Relaxed crystal structures

PbZn2SiN4 (Pmn21), relaxed in r2SCAN:
{"group": "Pmn2_1", "cell": {"a": 6.48, "b": 5.656, "c": 5.334}, "sites": [["Zn", "4b", 0.2482, 0.166, 0], ["Pb", "2a", 0, 0.3455, 0.5016], ["Si", "2a", 0, 0.6782, 0.0022], ["N", "2a", 0, 0.3781, 0.9129], ["N", "2a", 0, 0.6937, 0.3293], ["N", "4b", 0.2146, 0.8287, 0.8805]]}
